Relaxed structures from a DFT study of these cases:
- interstitial C in Pt (Fm-3m)
- a neutral Pt vacancy in Pt (Fm-3m)
- C trapped at a vacancy in Pt (Fm-3m)
- C migration by the interstitial mechanism in Pt (Fm-3m)

They can include metastable forms, forms that only their symmetry keeps from distorting, and reference structures, such as a clean host or a free molecule. Many lattices were held, and may come from another functional. Learned potentials proposed many of the starting structures, and made any amorphous part.

A supercell (1 C and 108 Pt atoms), relaxed in r2SCAN:
109
Lattice="0 0 11.8328 11.8328 0 0 0 11.8328 0" pbc="T T T"
Pt 0.003 0.004 0.005
Pt 5.912 5.912 0.005
Pt 4.062 1.855 1.855
Pt 1.853 4.062 1.855
Pt 7.893 1.969 1.97
Pt 11.817 1.968 1.969
Pt 5.932 3.949 1.968
Pt 9.857 3.948 1.969
Pt 3.949 5.93 1.968
Pt 7.893 5.923 1.971
Pt 11.785 5.963 1.958
Pt 1.97 7.892 1.97
Pt 5.921 7.893 1.972
Pt 9.848 7.902 1.965
Pt 7.9 9.849 1.966
Pt 3.946 9.858 1.971
Pt 11.827 9.856 1.972
Pt 1.966 11.819 1.969
Pt 5.963 11.787 1.96
Pt 9.857 11.827 1.972
C 2.957 2.959 2.959
Pt 9.857 1.97 3.948
Pt 7.893 3.947 3.948
Pt 1.967 5.931 3.949
Pt 9.856 5.923 3.946
Pt 3.947 7.891 3.947
Pt 11.827 7.892 3.946
Pt 1.969 9.857 3.948
Pt 5.921 9.857 3.946
Pt 7.893 11.828 3.947
Pt 5.931 1.969 3.95
Pt 11.817 3.95 3.95
Pt 5.963 5.962 3.958
Pt 7.901 7.901 3.952
Pt 9.848 9.848 3.953
Pt 3.948 11.819 3.95
Pt 11.786 11.786 3.959
Pt 1.853 1.855 4.064
Pt 4.062 4.062 4.063
Pt 5.912 0.005 5.913
Pt 3.948 1.968 5.932
Pt 7.893 1.971 5.923
Pt 9.856 3.947 5.924
Pt 1.967 3.95 5.933
Pt 0.004 5.913 5.914
Pt 7.904 5.928 5.928
Pt 1.971 7.892 5.922
Pt 5.927 7.904 5.927
Pt 9.863 7.886 5.923
Pt 11.822 9.844 5.928
Pt 3.945 9.856 5.922
Pt 7.885 9.864 5.922
Pt 9.845 11.821 5.929
Pt 11.785 1.959 5.965
Pt 5.963 3.958 5.964
Pt 3.958 5.963 5.964
Pt 1.958 11.786 5.964
Pt 1.969 1.97 7.893
Pt 5.922 1.971 7.893
Pt 9.848 1.965 7.902
Pt 3.947 3.947 7.893
Pt 11.826 3.947 7.894
Pt 7.901 3.952 7.902
Pt 1.972 5.922 7.895
Pt 5.927 5.928 7.905
Pt 9.863 5.924 7.887
Pt 3.952 7.901 7.902
Pt 7.891 7.894 7.893
Pt 11.828 7.886 7.887
Pt 1.966 9.848 7.902
Pt 5.921 9.864 7.886
Pt 9.856 9.856 7.893
Pt 3.945 11.827 7.893
Pt 7.885 11.827 7.886
Pt 11.822 11.821 7.905
Pt 7.901 1.964 9.849
Pt 9.848 3.953 9.849
Pt 11.822 5.929 9.846
Pt 1.966 7.902 9.85
Pt 3.952 9.85 9.849
Pt 5.927 11.823 9.845
Pt 3.947 1.969 9.858
Pt 11.826 1.971 9.857
Pt 1.969 3.947 9.858
Pt 5.922 3.945 9.858
Pt 3.946 5.922 9.858
Pt 7.885 5.923 9.864
Pt 5.921 7.887 9.864
Pt 9.856 7.894 9.857
Pt 7.891 9.857 9.857
Pt 11.828 9.864 9.864
Pt 1.971 11.828 9.857
Pt 9.863 11.826 9.863
Pt 1.966 1.968 11.819
Pt 5.963 1.959 11.788
Pt 9.856 1.971 11.827
Pt 3.948 3.948 11.819
Pt 7.893 3.946 11.827
Pt 11.785 3.958 11.786
Pt 9.845 5.929 11.821
Pt 1.959 5.963 11.787
Pt 3.946 7.893 11.829
Pt 7.885 7.887 11.828
Pt 11.823 7.905 11.822
Pt 5.927 9.846 11.823
Pt 1.971 9.858 11.828
Pt 9.863 9.864 11.828
Pt 3.957 11.788 11.788
Pt 7.904 11.822 11.823

A supercell (1 C and 107 Pt atoms), relaxed in r2SCAN:
108
Lattice="0 0 11.8328 11.8328 0 0 0 11.8328 0" pbc="T T T"
Pt 3.957 0 0.024
Pt 7.875 0 0.025
Pt 1.965 1.964 0.027
Pt 5.916 1.981 0.009
Pt 9.868 1.965 0.027
Pt 0 3.956 0.024
Pt 3.96 3.959 0.004
Pt 7.872 3.96 0.005
Pt 1.981 5.916 0.009
Pt 5.916 5.916 0.005
Pt 9.852 5.915 0.009
Pt -0.001 7.875 0.024
Pt 3.96 7.872 0.004
Pt 7.872 7.871 0.004
Pt 1.964 9.867 0.026
Pt 5.916 9.851 0.01
Pt 9.867 9.867 0.027
Pt 1.928 -0.001 1.916
Pt 9.904 -0.001 1.917
Pt 0 1.927 1.917
Pt 0 9.904 1.916
Pt 5.916 0 1.991
Pt 3.936 1.964 1.969
Pt 7.896 1.965 1.97
Pt 1.965 3.936 1.969
Pt 5.916 3.943 1.983
Pt 9.868 3.936 1.97
Pt 0 5.916 1.991
Pt 3.943 5.916 1.982
Pt 7.89 5.916 1.983
Pt 1.965 7.896 1.969
Pt 5.916 7.889 1.982
Pt 9.868 7.896 1.969
Pt 3.936 9.867 1.969
Pt 7.896 9.867 1.97
Pt 0 -0.001 3.91
Pt 3.954 -0.001 3.94
Pt 7.879 -0.001 3.94
Pt 1.963 1.962 3.912
Pt 5.916 1.981 3.943
Pt 9.87 1.963 3.912
Pt 3.939 3.939 3.942
Pt 7.893 3.939 3.942
Pt 0.001 3.953 3.94
Pt 1.982 5.916 3.943
Pt 9.852 5.916 3.943
Pt 0 7.878 3.94
Pt 3.939 7.893 3.941
Pt 7.893 7.893 3.941
Pt 1.963 9.869 3.911
Pt 5.916 9.851 3.943
Pt 9.87 9.869 3.911
Pt 5.916 5.916 3.95
Pt 1.994 -0.001 5.878
Pt 5.916 -0.001 5.909
Pt 9.838 -0.001 5.878
Pt 0 1.993 5.878
Pt 3.942 1.974 5.91
Pt 7.89 1.975 5.91
Pt 1.975 3.942 5.91
Pt 5.916 3.942 5.917
Pt 9.858 3.942 5.91
Pt 0 5.916 5.91
Pt 3.942 5.917 5.917
Pt 7.891 5.916 5.917
Pt 1.975 7.89 5.911
Pt 5.916 7.89 5.917
Pt 9.858 7.89 5.91
Pt 0 9.838 5.878
Pt 3.942 9.857 5.911
Pt 7.89 9.857 5.91
Pt -0.001 -0.001 7.755
Pt 3.949 -0.001 7.881
Pt 7.884 0 7.88
Pt 1.978 1.977 7.883
Pt 5.916 1.97 7.889
Pt 9.855 1.977 7.883
Pt 0 3.949 7.88
Pt 3.941 3.941 7.892
Pt 7.891 3.941 7.891
Pt 1.971 5.916 7.89
Pt 5.916 5.916 7.88
Pt 9.862 5.916 7.89
Pt -0.001 7.883 7.881
Pt 3.941 7.891 7.893
Pt 7.891 7.891 7.892
Pt 1.977 9.854 7.885
Pt 5.917 9.862 7.89
Pt 9.854 9.854 7.884
C 0 -0.001 9.744
Pt 1.996 -0.001 9.935
Pt 5.917 0 9.865
Pt 9.835 0 9.937
Pt 0 1.996 9.935
Pt 3.944 1.971 9.875
Pt 7.888 1.972 9.875
Pt 1.971 3.943 9.875
Pt 5.916 3.944 9.854
Pt 9.861 3.943 9.875
Pt 0 5.916 9.865
Pt 3.945 5.916 9.854
Pt 7.888 5.915 9.854
Pt 1.971 7.888 9.876
Pt 5.916 7.887 9.854
Pt 9.86 7.887 9.875
Pt 11.831 9.835 9.936
Pt 3.944 9.861 9.875
Pt 7.888 9.861 9.875
